Relaxed point defects in Ta5Rh (C2/m)

Each is one defect in a periodic cell, named by the atoms that it adds and removes. Nearby atoms may have rearranged, and its site needn't be the most stable one. Unless it was free, the lattice is the bulk crystal's, which may come from another functional.

One interstitial Li atom (LiRh12Ta60), relaxed in r2SCAN with the lattice free:
73
Lattice="2.0879 9.9287 -6.1106 -4.1758 0 12.2212 6.1316 0 12.208" pbc="T T T"
Ta 2.081 9.927 -6.086
Ta 4.131 9.923 -2.014
Ta 2.044 4.967 -1.004
Ta 2.039 8.272 -1.02
Ta 3.104 6.607 1.05
Ta 1.09 8.272 2.01
Ta 0.999 1.646 2.069
Ta 1.02 4.922 2.061
Rh 4.099 4.964 3.076
Rh 4.099 8.272 3.076
Ta 2.06 3.291 4.094
Ta 2.044 6.615 4.09
Ta -0.044 1.648 5.107
Ta -0.023 4.918 5.13
Ta 5.094 6.607 5.102
Ta 0.019 8.272 5.216
Ta 3.053 1.65 6.134
Ta 3.057 4.965 6.13
Ta -2.095 6.617 6.135
Ta 3.055 8.272 6.135
Ta 1.016 0.007 7.161
Ta 1.012 3.308 7.175
Ta 6.155 4.967 7.157
Ta 1.013 6.606 7.198
Ta 6.16 8.272 7.173
Ta 4.067 0 8.173
Ta -1.068 1.693 8.172
Ta 4.051 3.324 8.169
Ta -1.089 4.968 8.179
Ta 4.067 6.62 8.167
Ta -1.105 8.272 8.189
Ta 4.067 9.923 8.167
Rh 2.011 1.65 9.187
Rh 2.011 4.974 9.187
Rh 7.165 6.586 9.18
Rh 2.011 8.272 9.187
Ta -0.044 0 10.201
Ta 5.09 1.693 10.202
Ta -0.028 3.324 10.205
Ta 5.111 4.968 10.195
Ta -0.044 6.62 10.207
Ta 5.127 8.272 10.186
Ta 3.006 0.007 11.213
Ta -2.111 1.696 11.241
Ta 3.01 3.308 11.199
Ta 3.009 6.606 11.176
Ta 0.969 1.65 12.24
Ta 6.121 3.307 12.236
Ta 0.965 4.965 12.244
Ta 6.117 6.617 12.239
Ta 0.967 8.272 12.239
Ta 6.117 9.926 12.239
Ta 4.046 4.918 13.244
Ta 4.004 8.272 13.158
Ta -1.075 0.009 13.308
Ta 4.067 1.648 13.267
Ta -1.075 3.307 13.286
Ta 1.963 3.291 14.28
Ta 1.979 6.615 14.284
Rh 5.077 0.028 15.291
Rh -0.077 1.64 15.298
Rh 5.077 3.237 15.291
Rh 5.077 6.197 15.291
Li 5.077 8.272 15.291
Ta 3.023 1.646 16.305
Ta 3.002 4.922 16.313
Ta 2.932 8.272 16.364
Ta 0.921 0.009 17.287
Ta 0.922 3.307 17.309
Ta 4.033 3.307 18.346
Ta 1.958 1.696 19.354
Rh 2.989 0.418 21.402
Rh 2.989 3.378 21.402
